Relaxed surfaces of TiInCu2 (Fm-3m)

Miller indices refer to the conventional cell with roughly a = 6.1 Å. A slab's termination, or an adsorbate's site, needn't be the most stable one. Unless it was free, the lattice is the bulk crystal's, which may come from another functional.

A (110) slab (14 Cu, 7 In and 7 Ti atoms), relaxed in r2SCAN:
28
Lattice="4.3828 0 0 0 6.1982 0 0 0 27.8483" pbc="T T F"
In 0 3.099 7.112
Cu 2.191 1.417 7.391
Cu 2.191 4.781 7.391
Ti 0 0 7.457
Cu 0 1.631 9.463
Ti 2.191 3.099 9.524
Cu 0 4.567 9.463
In 2.191 0 9.618
Ti 0 0 11.7
In 0 3.099 11.718
Cu 2.191 1.577 11.764
Cu 2.191 4.621 11.764
In 2.191 0 13.924
Cu 0 1.546 13.924
Ti 2.191 3.099 13.924
Cu 0 4.652 13.924
Ti 0 0 16.149
Cu 2.191 1.577 16.084
In 0 3.099 16.13
Cu 2.191 4.621 16.084
In 2.191 0 18.231
Ti 2.191 3.099 18.324
Cu 0 1.631 18.385
Cu 0 4.567 18.385
Ti 0 0 20.391
Cu 2.191 1.417 20.457
Cu 2.191 4.781 20.457
In 0 3.099 20.736

A (331) slab (32 Cu, 16 In and 16 Ti atoms), relaxed in r2SCAN:
64
Lattice="8.7655 0 0 2.1914 9.552 0 0 0 26.0756" pbc="T T F"
In 4.378 2.883 7.498
Cu 2.155 1.365 7.881
Cu 6.597 1.36 7.899
Ti 4.372 0.065 8.204
Ti 2.184 9.498 8.228
Cu 4.391 8.17 8.443
Cu 8.735 8.229 8.374
In 2.138 6.535 8.556
In 6.608 6.583 8.618
Cu 4.383 5.153 8.917
Cu 8.759 2.341 9.074
Cu 8.753 4.976 9.157
Ti 6.504 3.549 9.421
Ti 2.248 3.562 9.408
Cu 4.385 1.93 10.062
In 6.671 0.543 10.337
In 2.087 0.569 10.313
Cu 2.212 8.44 10.58
Cu 6.55 8.615 10.555
Ti 4.4 7.063 10.847
Ti 8.747 7.093 10.835
Cu 6.645 5.531 11.208
Cu 2.124 5.613 11.159
In 8.782 3.885 11.524
In 4.363 4.132 11.533
Cu 6.488 2.569 12.003
Cu 2.271 2.522 12.059
Ti 4.389 0.961 12.423
Ti 8.763 0.985 12.355
Cu 4.378 8.981 12.721
Cu 8.772 9.083 12.84
In 6.598 7.54 13.009
In 2.168 7.542 13.067
Cu 8.759 5.999 13.236
Cu 4.387 6.101 13.355
Ti 6.577 4.546 13.72
Ti 2.185 4.569 13.653
Cu 4.303 3.008 14.017
Cu 8.852 2.961 14.072
In 2.211 1.398 14.543
In 6.558 1.645 14.551
Cu 8.695 0 14.868
Cu 6.642 9.469 14.917
Ti 4.366 8.02 15.229
Ti 8.784 7.989 15.24
Cu 2.216 6.467 15.521
Cu 6.553 6.642 15.496
In 8.669 4.987 15.739
In 4.487 4.962 15.763
Cu 2.19 3.6 16.014
Ti 4.326 1.968 16.668
Ti 8.836 1.981 16.654
Cu 6.587 0.554 16.919
Cu 6.58 3.189 17.001
Cu 2.191 0.377 17.159
In 2.157 8.499 17.458
In 6.628 8.547 17.52
Cu 4.374 6.912 17.633
Cu 8.796 6.854 17.702
Ti 6.582 5.584 17.847
Ti 2.202 5.465 17.872
Cu 4.419 4.165 18.195
Cu 8.743 4.17 18.177
In 2.196 2.647 18.578

A (111) slab (16 Cu, 8 In and 8 Ti atoms), relaxed in r2SCAN:
32
Lattice="4.3828 0 0 0 7.5912 0 0 0 29.014" pbc="T T F"
In 0 2.482 7.535
Cu 2.191 1.115 8.208
Cu 0 5.05 8.377
Ti 0 0.035 9.131
Ti 2.191 3.705 9.055
Cu 2.191 6.276 9.244
Cu 0 2.57 10.254
In 2.191 1.147 10.867
In 0 5.159 10.929
Cu 2.191 3.717 11.734
Cu 0 0.062 11.89
Ti 2.191 6.295 12.679
Ti 0 2.546 12.774
Cu 2.191 1.217 13.546
Cu 0 5.091 13.659
In 2.191 3.774 14.462
In 0 0.022 14.552
Cu 2.191 6.295 15.355
Cu 0 2.579 15.468
Ti 2.191 1.25 16.24
Ti 0 5.092 16.335
Cu 2.191 3.734 17.124
Cu 0 0.079 17.28
In 0 2.648 18.147
In 2.191 6.228 18.085
Cu 2.191 1.226 18.76
Cu 0 5.11 19.77
Ti 2.191 3.76 19.883
Ti 0 0.091 19.959
Cu 2.191 6.336 20.637
Cu 0 2.681 20.806
In 2.191 1.314 21.479

A (210) slab (32 Cu, 16 In and 16 Ti atoms), relaxed in r2SCAN:
64
Lattice="7.5912 0 0 -2.5304 11.3162 0 0 0 25.7876" pbc="T T F"
Cu 6.539 2.519 7.612
Cu -0.037 4.774 7.577
In 4.876 4.56 7.904
In -0.016 10.275 8.028
Ti 3.862 1.69 8.213
Ti -1.142 7.275 8.176
Cu 2.327 3.775 8.566
Cu 1.271 1.401 8.658
Cu 3.998 6.961 8.805
Cu 5.086 9.34 8.79
In 6.394 0.363 9.017
In 1.409 6.276 9.181
Ti 2.508 9.049 9.366
Ti 0.026 3.448 9.64
Cu -0.003 8.46 10.109
Cu 3.947 0.039 10.184
Cu 5.151 2.683 10.192
Cu 6.317 5.692 10.162
Ti 3.816 5.021 10.712
Ti -1.235 10.787 10.756
In 2.54 2.251 10.86
In 5.088 7.95 10.982
Cu -0.142 1.541 11.329
Cu 2.546 7.244 11.436
Cu 3.805 10.307 11.351
Cu 1.363 4.668 11.471
In 1.334 9.56 12.142
Ti 0.013 6.764 12.198
Ti 5.064 1.148 12.313
In 6.362 3.946 12.254
Cu 2.541 0.45 12.892
Cu 3.785 3.511 12.896
Cu 4.953 6.108 12.867
Cu -1.157 9.169 12.92
In 7.555 0.015 13.533
Ti 1.262 2.813 13.475
In 2.462 5.717 13.645
Ti 3.783 8.512 13.59
Cu 2.433 10.609 14.316
Cu -0.01 4.97 14.436
Cu 1.249 8.033 14.352
Cu 6.468 2.42 14.459
In -1.292 7.327 14.805
In 3.786 1.709 14.927
Ti 5.031 4.49 15.032
Ti -0.02 10.255 15.075
Cu 1.175 1.278 15.596
Cu 2.379 3.922 15.603
Cu 5.07 9.585 15.626
Cu 3.799 6.817 15.679
Ti 6.3 0.513 16.147
Ti 1.288 6.228 16.421
In 2.386 9.001 16.606
In -0.068 3.597 16.771
Cu -1.29 5.937 16.998
Cu -0.202 8.316 16.982
Cu 5.055 2.559 17.129
Cu 3.999 0.186 17.221
Ti 2.464 2.271 17.575
Ti 4.938 8.002 17.611
In 3.812 5.002 17.759
In -1.08 10.717 17.883
Cu -0.213 1.441 18.176
Cu 3.833 10.503 18.211
